Relaxed structures from a DFT study of interstitial H in amorphous In-Zn oxide (In:Zn = 1:3)

They can include metastable forms and reference structures, such as a clean host or a free molecule. Learned potentials proposed many of the starting structures, and made any amorphous part.

A periodic cell (HIn18O81Zn54, charge +1), relaxed in r2SCAN:
154
Lattice="12.2725 0 0 0 12.2725 0 0 0 12.2725" pbc="T T T"
Zn 2.055 0.53 0.102
O 0.179 9.095 0.11
O 6.946 1.759 0.257
Zn 2.297 9.331 0.289
Zn 3.208 3.153 0.432
O 0.003 12.153 0.415
In 9.042 1.594 0.494
O 4.684 6.825 0.61
Zn 9.159 8.111 0.588
O 9.379 10.146 0.608
Zn 5.376 4.993 0.675
In 10.542 4.551 0.768
O 10.927 2.497 0.896
O 0.36 4.596 1.12
O 7.248 5.305 1.243
O 1.914 7.538 1.35
O 2.012 1.943 1.493
O 3.885 9.628 1.544
Zn 5.185 11.102 1.465
Zn 5.731 2.15 1.748
O 4.51 3.663 1.825
Zn 12.245 8.621 1.97
O 9.033 0.432 2.204
Zn 0.292 2.707 2.162
O 7.052 10.69 2.25
Zn 1.083 5.909 2.316
Zn 7.213 6.835 2.377
In 3.818 7.509 2.443
Zn 0.197 11.832 2.374
O 4.971 0.432 2.532
O 8.743 8.06 2.518
Zn 9.457 10.668 2.507
O 9.933 4.725 2.764
Zn 3.108 1.105 2.904
Zn 7.964 4.23 2.854
O 11.457 10.193 2.899
Zn 7.254 0.34 3.023
O 7.133 2.546 3.145
O 2.812 5.764 3.145
O 12.011 7.124 3.2
O 11.959 1.193 3.255
Zn 3.215 10.226 3.282
O 2.042 11.717 3.251
O 5.761 7.563 3.435
In 9.915 6.753 3.733
Zn 10.108 0.852 3.805
In 6.657 9.43 3.801
In 3.752 4.157 3.871
O 2.773 8.457 4.042
O 7.937 5.812 4.084
O 0.494 3.648 4.284
Zn 10.851 3.932 4.321
O 3.9 2.127 4.428
O 9.378 11.325 4.467
Zn 1.04 7.838 4.593
O 4.801 10.156 4.58
Zn 4.83 12.117 4.825
O 6.694 0.358 4.902
O 5.527 4.558 4.88
Zn 0.098 1.801 5.119
In 6.202 2.519 5.064
Zn 6.235 6.356 5.115
O 10.271 2.246 5.186
In 11.014 10.245 5.241
Zn 1.562 11.46 5.155
O 10.265 8.183 5.295
O 10.334 5.317 5.646
Zn 3.809 8.621 5.618
O 0.76 9.592 5.555
O 12.062 12.088 5.645
O 7.507 9.497 5.704
Zn 1.048 4.715 5.848
O 2.95 4.287 5.948
Zn 8.399 4.933 5.863
Zn 8.006 11.476 5.903
O 3.219 12.233 5.963
O 0.95 6.666 6.137
O 7.683 3.231 6.434
Zn 11.396 6.991 6.377
O 5.058 7.36 6.453
In 3.218 2.248 6.571
O 7.667 6.512 6.706
O 5.265 1.849 6.948
O 1.156 1.897 6.882
Zn 4.011 5.578 6.881
In 8.887 8.284 6.949
Zn 6.028 9.095 6.924
In 9.39 2.1 7.055
Zn 1.279 9.389 7.383
O 10.1 10.044 7.407
Zn 0.149 0.2 7.495
O 8.286 0.314 7.524
O 3.296 9.211 7.454
O 5.769 10.925 7.602
O 0.203 4.553 7.738
Zn 10.581 4.978 7.725
In 3.64 11.29 7.764
Zn 6.385 3.146 8.018
Zn 6.322 0.531 8.081
O 5.435 4.78 8.088
O 10.332 6.949 8.066
O 1.515 11.244 8.168
O 10.941 1.221 8.255
O 9.395 3.712 8.513
O 2.897 6.122 8.506
Zn 0.938 6.284 8.457
In 6.657 6.456 8.535
O 7.34 8.532 8.507
In 0.737 2.791 8.798
O 2.946 3.06 8.8
O 0.621 8.301 8.788
Zn 11.165 9.233 8.824
In 9.638 11.963 9.144
In 3.588 8.005 9.192
O 4.312 0.032 9.443
H 8.597 4.992 9.4
Zn 6.426 10.313 9.363
O 6.638 1.881 9.54
In 4.053 4.732 9.781
O 8.267 5.82 9.843
O 11.461 11.003 9.857
Zn 3.226 1.566 9.97
O 5.152 6.741 9.951
Zn 1.112 11.499 10.049
Zn 10.004 2.881 10.123
Zn 8.434 8.851 10.147
O 8.107 10.849 10.143
Zn 10.404 6.667 10.196
O 4.936 9.374 10.16
O 1.254 1.178 10.326
O 0.03 6.157 10.359
O 11.899 3.291 10.544
O 10.275 8.603 10.492
Zn 0.563 7.971 10.815
O 9.896 1.005 10.911
Zn 7.061 3.108 11.019
O 2.531 8.046 10.984
Zn 4.157 10.941 10.95
Zn 5.695 0.931 11.188
O 5.559 4.234 11.176
Zn 0.711 4.679 11.411
O 2.684 4.68 11.513
Zn 5.595 7.901 11.49
O 2.354 11.044 11.541
Zn 11.847 1.517 11.595
O 8.894 3.627 11.655
O 3.882 1.527 11.795
Zn 8.069 5.511 11.785
O 7.433 8.417 11.815
In 11.106 10.575 11.858
O 5.836 11.374 11.922
O 9.844 6.356 12.204
Zn 2.829 6.519 12.156
Zn 7.541 10.482 12.218

A periodic cell (HIn18O81Zn54, charge +1), relaxed in HSE06:
154
Lattice="12.2725 0 0 0 12.2725 0 0 0 12.2725" pbc="T T T"
Zn 2.061 0.535 0.081
O 0.164 9.095 0.12
O 6.954 1.755 0.267
Zn 2.304 9.323 0.287
Zn 3.231 3.15 0.428
O 0.02 12.168 0.422
In 9.043 1.6 0.509
Zn 9.225 8.115 0.495
O 4.695 6.839 0.608
O 9.384 10.181 0.579
Zn 5.391 5.007 0.678
In 10.548 4.546 0.791
O 10.924 2.504 0.89
O 0.356 4.601 1.122
O 7.253 5.344 1.246
O 1.937 7.54 1.337
O 2.022 1.944 1.486
Zn 5.227 11.092 1.473
O 3.898 9.634 1.557
Zn 5.745 2.153 1.766
O 4.525 3.665 1.822
Zn 12.208 8.634 1.982
O 9.023 0.442 2.21
Zn 0.3 2.7 2.16
Zn 1.105 5.924 2.302
O 7.072 10.67 2.319
Zn 7.269 6.907 2.36
In 3.824 7.51 2.435
O 8.871 8.015 2.422
Zn 0.192 11.843 2.391
O 4.983 0.426 2.537
Zn 9.41 10.644 2.506
O 9.931 4.717 2.772
Zn 3.113 1.102 2.894
Zn 7.936 4.269 2.85
O 11.438 10.209 2.898
Zn 7.258 0.34 3.049
O 2.843 5.752 3.12
O 7.135 2.564 3.162
O 12.029 7.125 3.197
O 11.949 1.204 3.261
Zn 3.193 10.216 3.276
O 2.041 11.721 3.265
O 5.779 7.594 3.41
In 9.939 6.743 3.713
Zn 10.109 0.834 3.818
In 3.777 4.16 3.867
In 6.558 9.473 3.861
O 2.771 8.441 4.032
O 7.95 5.849 4.078
O 0.476 3.643 4.31
Zn 10.834 3.916 4.337
O 3.899 2.133 4.423
O 9.381 11.318 4.482
Zn 1.036 7.838 4.603
O 4.739 10.188 4.623
Zn 4.814 12.155 4.842
O 6.688 0.368 4.921
O 5.544 4.559 4.867
Zn 0.075 1.806 5.135
In 6.215 2.529 5.071
Zn 6.232 6.372 5.091
O 10.252 2.232 5.208
In 11.009 10.238 5.245
Zn 1.554 11.469 5.166
O 10.259 8.168 5.274
Zn 3.767 8.619 5.631
O 0.752 9.595 5.559
O 12.055 12.087 5.649
O 10.325 5.301 5.656
O 7.491 9.495 5.706
O 2.963 4.286 5.939
Zn 1.056 4.716 5.856
Zn 8.387 4.947 5.858
Zn 8.012 11.474 5.914
O 3.204 12.258 5.99
O 0.934 6.668 6.145
O 7.683 3.235 6.441
Zn 11.374 6.978 6.376
O 5.042 7.367 6.425
In 3.212 2.255 6.557
O 7.646 6.519 6.703
O 1.16 1.906 6.908
O 5.253 1.861 6.934
Zn 4.011 5.579 6.894
In 8.882 8.265 6.923
Zn 6.025 9.079 6.934
In 9.373 2.087 7.067
Zn 1.266 9.394 7.395
O 10.099 9.994 7.379
Zn 0.137 0.212 7.497
O 8.276 0.311 7.541
O 3.285 9.207 7.476
O 5.748 10.918 7.597
O 0.217 4.554 7.749
Zn 10.592 4.949 7.716
In 3.624 11.281 7.761
Zn 6.37 3.145 8.015
Zn 6.302 0.533 8.07
O 5.433 4.785 8.098
O 10.313 6.92 8.062
O 1.504 11.245 8.169
O 10.905 1.19 8.259
O 9.403 3.691 8.513
O 2.907 6.13 8.516
Zn 0.945 6.295 8.461
In 6.663 6.442 8.536
O 7.334 8.517 8.489
In 0.777 2.815 8.808
O 2.96 3.069 8.812
O 0.585 8.311 8.789
Zn 11.129 9.236 8.846
In 3.598 8.002 9.2
In 9.624 11.988 9.178
Zn 6.413 10.298 9.341
O 4.298 0.014 9.429
H 8.59 4.971 9.388
O 6.613 1.877 9.541
In 4.061 4.739 9.788
O 8.237 5.782 9.831
O 5.159 6.746 9.938
O 11.433 10.999 9.884
Zn 3.233 1.555 9.959
Zn 1.103 11.499 10.046
Zn 10.013 2.89 10.139
Zn 8.433 8.835 10.108
O 8.103 10.837 10.108
Zn 10.433 6.644 10.173
O 4.934 9.371 10.162
O 1.258 1.176 10.322
O 0.06 6.159 10.359
O 11.916 3.288 10.53
O 10.256 8.566 10.51
Zn 0.565 7.98 10.814
O 9.886 1.007 10.932
Zn 4.16 10.944 10.946
Zn 7.05 3.098 11.023
O 2.531 8.051 10.972
Zn 5.701 0.924 11.206
O 5.557 4.241 11.178
Zn 0.719 4.681 11.419
O 2.695 4.684 11.511
Zn 5.609 7.903 11.482
O 2.354 11.034 11.537
Zn 11.843 1.522 11.589
O 8.885 3.61 11.664
O 3.884 1.52 11.785
Zn 8.092 5.495 11.786
O 7.45 8.417 11.789
In 11.129 10.605 11.89
O 5.848 11.363 11.925
Zn 2.853 6.528 12.144
Zn 7.567 10.477 12.143
O 9.876 6.306 12.164

A periodic cell (HIn18O81Zn54, charge -1), relaxed in r2SCAN:
154
Lattice="12.2725 0 0 0 12.2725 0 0 0 12.2725" pbc="T T T"
Zn 2.005 0.508 0.052
O 0.235 9.111 0.122
O 6.934 1.96 0.228
O 9.896 6.488 0.246
Zn 2.334 9.329 0.246
Zn 3.258 3.127 0.343
In 8.989 1.67 0.446
O 12.225 12.121 0.361
Zn 5.366 4.952 0.648
O 4.673 6.782 0.616
O 9.37 10.18 0.643
In 10.522 4.569 0.831
Zn 9.039 8.193 0.762
O 10.901 2.498 0.862
O 0.341 4.578 1.144
O 7.225 5.263 1.255
O 1.919 7.503 1.325
O 2.001 1.937 1.434
O 3.924 9.617 1.48
Zn 5.237 11.105 1.453
Zn 5.729 2.166 1.762
O 4.462 3.647 1.833
Zn 12.206 8.625 1.953
Zn 0.284 2.685 2.086
O 9.02 0.504 2.174
Zn 1.07 5.914 2.309
O 7.064 10.751 2.299
Zn 0.17 11.823 2.318
Zn 7.117 6.749 2.42
In 3.797 7.494 2.435
O 4.937 0.442 2.519
Zn 9.436 10.766 2.503
O 8.551 8.105 2.679
O 9.898 4.7 2.817
Zn 3.073 1.121 2.869
Zn 7.943 4.195 2.903
O 11.424 10.201 2.895
Zn 7.271 0.362 3.069
O 11.971 1.199 3.21
O 7.111 2.515 3.179
O 2.772 5.781 3.197
O 11.964 7.132 3.174
Zn 3.247 10.251 3.196
O 2.023 11.704 3.188
O 5.703 7.534 3.447
Zn 10.114 0.887 3.768
In 9.861 6.75 3.752
In 6.732 9.357 3.758
In 3.714 4.144 3.868
O 2.733 8.512 3.983
O 7.906 5.782 4.125
O 0.511 3.655 4.308
O 3.835 2.115 4.434
Zn 10.881 3.954 4.35
Zn 1.027 7.851 4.548
O 4.829 10.142 4.482
O 9.344 11.372 4.467
Zn 4.811 12.099 4.744
O 5.528 4.516 4.806
O 6.661 0.364 4.931
Zn 0.122 1.795 5.081
In 6.182 2.511 5.115
Zn 1.558 11.411 5.096
O 10.285 2.248 5.152
Zn 6.221 6.291 5.174
In 10.972 10.256 5.24
O 10.221 8.204 5.273
Zn 3.831 8.656 5.53
O 10.337 5.367 5.622
O 0.725 9.578 5.55
O 12.07 12.082 5.576
O 7.483 9.463 5.705
Zn 1.048 4.737 5.868
Zn 8.432 4.899 5.917
Zn 7.94 11.44 5.925
O 3.214 12.181 5.904
O 2.947 4.309 5.95
O 0.955 6.694 6.096
Zn 11.406 7.04 6.332
O 5.004 7.345 6.348
O 7.694 3.2 6.448
In 3.212 2.274 6.593
O 7.651 6.438 6.785
O 1.151 1.877 6.85
Zn 3.974 5.64 6.88
Zn 6.021 8.979 6.95
O 5.254 1.892 6.991
In 9.423 2.036 7.02
In 8.85 8.262 6.965
Zn 0.175 0.134 7.439
O 3.312 9.159 7.425
Zn 1.291 9.324 7.365
O 10.086 10.044 7.381
O 8.267 0.294 7.525
O 5.784 10.88 7.58
O 0.215 4.595 7.749
In 3.645 11.238 7.696
Zn 10.576 5.097 7.785
O 5.326 4.793 8.038
O 10.367 7.044 8.015
Zn 6.26 0.512 8.11
Zn 6.441 3.198 8.098
O 1.52 11.188 8.124
O 10.978 1.12 8.198
O 9.609 3.621 8.368
O 2.866 6.159 8.528
Zn 0.912 6.301 8.497
O 7.287 8.476 8.485
In 6.858 6.193 8.735
In 0.644 2.757 8.754
O 2.868 3.045 8.782
O 0.602 8.292 8.796
Zn 11.115 9.191 8.809
In 9.628 11.944 9.133
In 3.68 7.988 9.197
Zn 6.502 10.227 9.31
O 4.239 0.019 9.353
H 7.367 4.26 9.371
O 6.593 1.768 9.581
In 3.989 4.715 9.743
O 11.464 11.007 9.828
Zn 3.181 1.54 9.924
O 5.205 6.688 9.991
Zn 1.114 11.468 10.005
Zn 9.93 3.031 10.123
O 8.168 10.734 10.132
O 8.398 6.489 10.171
Zn 8.387 8.585 10.231
O 4.968 9.385 10.181
O 1.205 1.151 10.288
O 12.237 6.166 10.419
Zn 10.372 6.681 10.388
O 11.869 3.277 10.523
O 10.322 8.662 10.547
O 9.821 1.087 10.848
Zn 7.042 3.31 10.833
Zn 0.574 7.979 10.812
Zn 4.208 11.011 10.908
O 2.549 8.026 10.959
Zn 5.705 1.046 11.216
O 5.29 4.019 11.239
Zn 0.662 4.64 11.415
Zn 11.772 1.477 11.526
O 2.608 4.673 11.488
Zn 5.597 7.892 11.517
O 2.375 11.03 11.486
O 8.926 3.78 11.672
O 3.826 1.45 11.753
In 11.075 10.482 11.797
Zn 8.135 5.661 11.863
O 5.863 11.47 11.919
O 7.355 8.532 11.977
Zn 2.825 6.492 12.132
Zn 7.567 10.55 12.118

A periodic cell (HIn18O81Zn54, charge -1), relaxed in HSE06:
154
Lattice="12.2725 0 0 0 12.2725 0 0 0 12.2725" pbc="T T T"
Zn 2.01 0.514 0.023
O 0.231 9.112 0.128
O 6.945 1.949 0.241
O 9.905 6.47 0.237
Zn 2.341 9.324 0.24
Zn 3.278 3.124 0.334
O 12.227 12.123 0.354
In 8.993 1.671 0.454
O 4.68 6.792 0.619
O 9.375 10.194 0.626
Zn 5.369 4.959 0.66
Zn 9.049 8.197 0.739
O 10.892 2.507 0.85
In 10.515 4.568 0.85
O 0.324 4.583 1.144
O 7.224 5.279 1.26
O 1.933 7.502 1.317
O 2.006 1.933 1.418
O 3.929 9.619 1.487
Zn 5.265 11.099 1.461
Zn 5.735 2.163 1.778
O 4.469 3.641 1.833
Zn 12.183 8.639 1.96
Zn 0.283 2.667 2.057
O 9.018 0.511 2.178
Zn 1.075 5.925 2.299
O 7.074 10.738 2.348
Zn 0.167 11.831 2.319
Zn 7.136 6.775 2.422
In 3.794 7.492 2.429
O 4.939 0.433 2.53
Zn 9.411 10.759 2.501
O 8.594 8.087 2.654
O 9.891 4.704 2.824
Zn 3.069 1.116 2.861
Zn 7.921 4.214 2.903
O 11.41 10.214 2.892
Zn 7.28 0.363 3.09
O 11.968 1.208 3.209
O 7.109 2.52 3.194
O 2.791 5.764 3.169
O 11.965 7.136 3.17
Zn 3.239 10.239 3.193
O 2.022 11.698 3.192
O 5.702 7.548 3.434
Zn 10.122 0.874 3.78
In 9.863 6.747 3.75
In 6.688 9.365 3.788
In 3.728 4.146 3.868
O 2.73 8.497 3.977
O 7.905 5.796 4.13
O 0.493 3.655 4.344
O 3.812 2.125 4.426
Zn 10.866 3.948 4.362
O 4.806 10.146 4.5
O 9.351 11.37 4.479
Zn 1.019 7.855 4.554
Zn 4.81 12.106 4.75
O 5.534 4.506 4.8
O 6.659 0.371 4.945
Zn 0.105 1.805 5.092
In 6.191 2.514 5.122
Zn 1.551 11.418 5.098
O 10.27 2.241 5.168
Zn 6.214 6.291 5.169
In 10.968 10.254 5.246
O 10.218 8.197 5.261
Zn 3.811 8.65 5.535
O 10.327 5.363 5.627
O 0.714 9.582 5.552
O 12.068 12.086 5.576
O 7.484 9.452 5.7
O 2.958 4.311 5.947
Zn 1.057 4.745 5.878
Zn 8.421 4.907 5.921
Zn 7.947 11.437 5.932
O 3.211 12.185 5.914
O 0.945 6.701 6.1
Zn 11.392 7.035 6.331
O 4.996 7.349 6.337
O 7.694 3.197 6.45
In 3.209 2.28 6.574
O 7.639 6.44 6.795
O 1.161 1.884 6.878
Zn 3.972 5.638 6.9
Zn 6.031 8.965 6.949
O 5.24 1.902 6.974
In 9.414 2.029 7.028
In 8.855 8.245 6.955
Zn 0.166 0.148 7.44
O 3.309 9.156 7.44
Zn 1.291 9.33 7.37
O 10.089 10.011 7.355
O 8.259 0.295 7.534
O 5.772 10.873 7.571
In 3.638 11.229 7.688
O 0.231 4.601 7.763
Zn 10.589 5.077 7.776
O 10.358 7.027 8.01
Zn 6.245 0.519 8.095
Zn 6.437 3.202 8.094
O 5.325 4.798 8.053
O 1.517 11.192 8.12
O 10.943 1.09 8.194
O 9.618 3.606 8.366
O 2.872 6.165 8.544
Zn 0.914 6.313 8.511
O 7.298 8.474 8.475
In 6.864 6.182 8.741
In 0.696 2.785 8.766
O 2.887 3.054 8.789
O 0.582 8.303 8.796
Zn 11.095 9.198 8.818
In 3.687 7.987 9.203
In 9.616 11.965 9.153
O 4.238 0.002 9.334
Zn 6.499 10.213 9.287
H 7.382 4.272 9.37
O 6.572 1.769 9.578
In 3.999 4.72 9.75
O 11.445 11.013 9.844
Zn 3.198 1.529 9.909
O 5.213 6.696 9.98
Zn 1.107 11.469 9.998
Zn 9.943 3.038 10.128
O 8.165 10.74 10.105
O 8.394 6.482 10.168
Zn 8.389 8.568 10.213
O 4.967 9.382 10.174
O 1.217 1.15 10.281
O 12.243 6.169 10.425
Zn 10.374 6.686 10.396
O 11.889 3.27 10.509
O 10.318 8.663 10.555
Zn 7.033 3.296 10.836
Zn 0.577 7.984 10.81
O 9.808 1.09 10.859
O 2.551 8.028 10.949
Zn 4.212 11.012 10.899
Zn 5.721 1.035 11.228
O 5.293 4.036 11.244
Zn 0.663 4.644 11.422
Zn 11.763 1.47 11.508
O 2.613 4.677 11.485
Zn 5.6 7.897 11.512
O 2.378 11.024 11.477
O 3.837 1.448 11.738
O 8.925 3.774 11.676
In 11.085 10.485 11.806
Zn 8.148 5.649 11.863
O 5.87 11.458 11.923
O 7.364 8.53 11.96
Zn 2.844 6.498 12.125
Zn 7.583 10.543 12.066

A periodic cell (HIn18O81Zn54, charge +1), relaxed in r2SCAN:
154
Lattice="12.2725 0 0 0 12.2725 0 0 0 12.2725" pbc="T T T"
Zn 2.083 0.55 0.069
O 0.228 9.125 0.114
O 7.081 1.933 0.197
O 9.873 6.497 0.152
Zn 2.319 9.342 0.255
Zn 3.229 3.15 0.423
O 12.237 12.165 0.387
In 9.067 1.388 0.467
O 4.662 6.824 0.614
Zn 5.398 5.01 0.665
O 9.393 10.177 0.651
O 10.765 2.545 0.806
In 10.444 4.603 0.766
Zn 9.229 8.219 0.806
O 0.288 4.541 1.133
O 7.282 5.308 1.235
O 1.885 7.503 1.346
Zn 5.167 11.095 1.415
O 2.026 1.929 1.474
O 3.88 9.621 1.513
Zn 5.789 2.244 1.672
O 4.508 3.703 1.819
Zn 0.021 8.61 1.965
Zn 0.263 2.692 2.082
O 8.96 0.38 2.238
O 6.999 10.64 2.197
O 5.051 0.514 2.345
Zn 1.039 5.876 2.31
In 3.784 7.488 2.449
Zn 0.231 11.839 2.351
Zn 7.169 6.755 2.467
Zn 9.508 10.695 2.554
O 8.626 8.113 2.684
O 9.934 4.725 2.795
Zn 3.206 1.083 2.882
Zn 8.002 4.195 2.9
O 11.492 10.195 2.897
Zn 7.111 0.292 2.965
O 7.133 2.539 3.131
O 11.917 1.212 3.178
O 2.756 5.759 3.172
O 11.983 7.121 3.195
O 2.079 11.729 3.236
Zn 3.274 10.245 3.273
O 5.711 7.517 3.458
Zn 10.071 0.873 3.782
In 9.901 6.749 3.791
In 6.731 9.346 3.753
In 3.727 4.161 3.879
O 2.749 8.486 4.016
O 7.93 5.781 4.123
O 0.512 3.628 4.338
Zn 10.88 3.944 4.342
O 3.899 2.13 4.413
O 9.405 11.325 4.495
Zn 1.031 7.834 4.575
O 4.843 10.092 4.558
O 6.692 0.32 4.883
O 5.509 4.534 4.879
In 6.159 2.483 5.021
Zn 0.1 1.788 5.08
Zn 1.596 11.437 5.139
O 10.271 2.236 5.154
Zn 6.234 6.31 5.166
In 11.042 10.257 5.249
Zn 4.942 11.933 5.165
O 10.289 8.206 5.322
O 10.337 5.342 5.638
Zn 3.804 8.58 5.59
O 0.768 9.593 5.562
O 12.109 12.11 5.617
O 7.511 9.456 5.694
Zn 1.067 4.722 5.879
Zn 8.415 4.891 5.913
Zn 7.993 11.428 5.894
O 2.964 4.276 5.98
O 3.228 12.194 6.008
O 0.975 6.677 6.123
O 7.661 3.177 6.373
Zn 11.422 6.982 6.386
O 5.032 7.326 6.425
In 3.225 2.225 6.551
O 7.679 6.474 6.751
O 5.263 1.809 6.932
O 1.167 1.892 6.911
Zn 4.058 5.554 6.907
Zn 6.03 9.007 6.912
In 9.355 2.011 6.99
In 8.889 8.271 6.957
O 3.284 9.163 7.449
Zn 1.272 9.342 7.386
Zn 0.159 0.205 7.494
O 8.216 0.252 7.522
O 10.089 10.062 7.457
O 5.734 10.873 7.544
O 0.206 4.584 7.766
Zn 10.554 5.001 7.782
In 3.606 11.226 7.819
Zn 6.409 3.125 7.972
Zn 6.264 0.509 8.141
O 5.498 4.78 8.123
O 10.359 6.988 8.053
O 10.871 1.107 8.23
O 1.501 11.209 8.166
O 9.444 3.608 8.372
O 2.907 6.1 8.527
Zn 0.943 6.279 8.496
O 7.331 8.52 8.496
In 6.815 6.366 8.665
In 0.839 2.836 8.8
O 3.006 3.066 8.794
O 0.637 8.262 8.809
Zn 11.172 9.171 8.836
In 9.625 11.803 9.055
In 3.618 7.981 9.19
Zn 6.463 10.256 9.305
O 4.383 0.052 9.392
O 6.662 1.913 9.542
In 4.073 4.741 9.789
O 11.498 10.973 9.838
Zn 10.088 2.678 9.905
Zn 3.294 1.573 9.96
O 5.19 6.749 9.963
Zn 1.12 11.497 10.049
O 8.367 6.19 10.07
Zn 10.351 6.665 10.242
Zn 8.422 8.693 10.194
O 4.938 9.4 10.171
O 8.125 10.732 10.165
O 1.324 1.17 10.32
O 12.237 6.14 10.416
O 11.922 3.228 10.503
O 10.305 8.628 10.537
H 8.909 4.66 10.595
Zn 0.556 7.944 10.844
O 9.883 0.927 10.868
Zn 7.126 3.249 10.946
Zn 4.219 11.017 10.943
O 2.539 8.028 10.981
Zn 5.787 1.018 11.203
O 8.992 3.894 11.226
O 5.529 4.212 11.19
Zn 0.668 4.64 11.427
O 2.647 4.663 11.507
Zn 5.516 7.955 11.506
O 2.402 11.068 11.521
Zn 11.847 1.5 11.56
O 3.947 1.542 11.779
In 11.103 10.538 11.816
Zn 7.904 6.2 11.925
O 7.421 8.321 11.927
O 5.902 11.44 11.897
Zn 2.806 6.494 12.155
Zn 7.548 10.456 12.223

A periodic cell (HIn18O81Zn54, charge +1), relaxed in HSE06:
154
Lattice="12.2725 0 0 0 12.2725 0 0 0 12.2725" pbc="T T T"
Zn 2.089 0.556 0.058
O 9.899 6.423 0.09
O 0.2 9.129 0.129
O 7.091 1.918 0.203
Zn 2.325 9.331 0.254
Zn 3.255 3.149 0.421
O 12.269 12.189 0.403
In 9.07 1.381 0.478
O 4.659 6.84 0.607
O 9.394 10.21 0.603
Zn 5.41 5.032 0.684
Zn 9.342 8.217 0.663
O 10.753 2.547 0.797
In 10.459 4.587 0.796
O 0.292 4.54 1.139
O 7.272 5.38 1.261
O 1.903 7.519 1.339
Zn 5.236 11.079 1.428
O 2.046 1.932 1.476
O 3.901 9.635 1.533
Zn 5.812 2.243 1.69
O 4.53 3.699 1.817
Zn 0.005 8.629 1.985
Zn 0.296 2.696 2.107
O 8.948 0.367 2.233
Zn 1.062 5.888 2.299
O 7.041 10.616 2.308
O 5.076 0.502 2.351
Zn 7.272 6.902 2.44
In 3.794 7.49 2.437
Zn 0.218 11.85 2.377
O 8.83 8.105 2.561
Zn 9.369 10.603 2.558
O 9.925 4.729 2.802
Zn 3.224 1.081 2.875
Zn 7.954 4.27 2.893
O 11.471 10.206 2.901
Zn 7.123 0.308 2.996
O 7.144 2.572 3.147
O 2.797 5.74 3.13
O 11.903 1.224 3.183
O 12.014 7.123 3.198
Zn 3.229 10.234 3.264
O 2.075 11.741 3.258
O 5.737 7.563 3.422
Zn 10.067 0.839 3.778
In 9.942 6.754 3.772
In 3.76 4.164 3.872
In 6.564 9.421 3.855
O 2.753 8.463 4.005
O 7.946 5.858 4.112
O 0.485 3.626 4.349
O 3.911 2.137 4.412
Zn 10.847 3.923 4.352
O 9.4 11.304 4.502
Zn 1.037 7.828 4.588
O 4.742 10.149 4.627
O 6.686 0.332 4.904
O 5.535 4.544 4.856
In 6.179 2.502 5.026
Zn 0.068 1.791 5.092
Zn 6.232 6.336 5.132
O 10.246 2.211 5.162
In 11.058 10.249 5.189
Zn 1.596 11.457 5.16
Zn 4.917 12.005 5.198
O 10.29 8.211 5.321
O 10.33 5.338 5.639
Zn 3.741 8.586 5.619
O 0.772 9.596 5.566
O 12.1 12.102 5.616
O 7.485 9.455 5.706
Zn 1.073 4.721 5.877
Zn 8.403 4.919 5.899
Zn 8.004 11.428 5.902
O 2.98 4.28 5.964
O 0.964 6.675 6.128
O 3.206 12.232 6.052
O 7.664 3.193 6.379
Zn 11.411 6.982 6.392
O 5.009 7.335 6.389
In 3.22 2.24 6.544
O 7.658 6.488 6.748
O 5.253 1.819 6.916
O 1.168 1.903 6.931
Zn 4.051 5.562 6.921
In 8.884 8.263 6.943
Zn 6.017 8.987 6.934
In 9.341 1.999 6.995
Zn 1.253 9.354 7.406
Zn 0.151 0.213 7.491
O 8.206 0.254 7.527
O 3.27 9.161 7.484
O 10.054 10.036 7.493
O 5.709 10.868 7.546
O 0.226 4.582 7.769
Zn 10.573 4.972 7.754
In 3.592 11.221 7.825
Zn 6.395 3.124 7.966
O 10.34 6.966 8.047
Zn 6.253 0.511 8.131
O 5.492 4.782 8.131
O 10.84 1.064 8.227
O 1.493 11.213 8.171
O 9.474 3.58 8.361
O 2.914 6.104 8.541
Zn 0.946 6.28 8.513
O 7.315 8.499 8.482
In 6.812 6.35 8.659
In 0.867 2.853 8.806
O 3.016 3.072 8.805
O 0.601 8.264 8.807
Zn 11.133 9.149 8.874
In 9.627 11.774 9.04
In 3.612 7.977 9.209
Zn 6.443 10.231 9.285
O 4.369 0.03 9.393
O 6.627 1.909 9.54
In 4.081 4.746 9.799
Zn 10.09 2.658 9.912
O 5.19 6.754 9.945
O 11.487 10.95 9.872
Zn 3.297 1.562 9.955
O 8.35 6.157 10.047
Zn 8.421 8.647 10.148
O 8.121 10.707 10.11
Zn 1.117 11.495 10.053
Zn 10.355 6.619 10.224
O 4.93 9.392 10.178
O 1.329 1.165 10.322
O 12.258 6.134 10.413
O 11.936 3.22 10.488
H 8.89 4.627 10.573
O 10.282 8.575 10.575
O 9.883 0.905 10.889
Zn 0.531 7.95 10.851
Zn 7.105 3.233 10.95
O 2.518 8.029 10.972
Zn 4.224 11.013 10.95
Zn 5.794 1.002 11.219
O 8.969 3.868 11.202
O 5.533 4.238 11.2
Zn 0.675 4.635 11.431
O 2.656 4.665 11.507
Zn 5.537 7.943 11.496
O 2.406 11.056 11.528
Zn 11.842 1.508 11.559
O 3.955 1.534 11.772
Zn 7.927 6.17 11.913
O 7.442 8.307 11.897
In 11.131 10.597 11.857
O 5.928 11.416 11.904
Zn 2.818 6.502 12.146
Zn 7.594 10.443 12.1
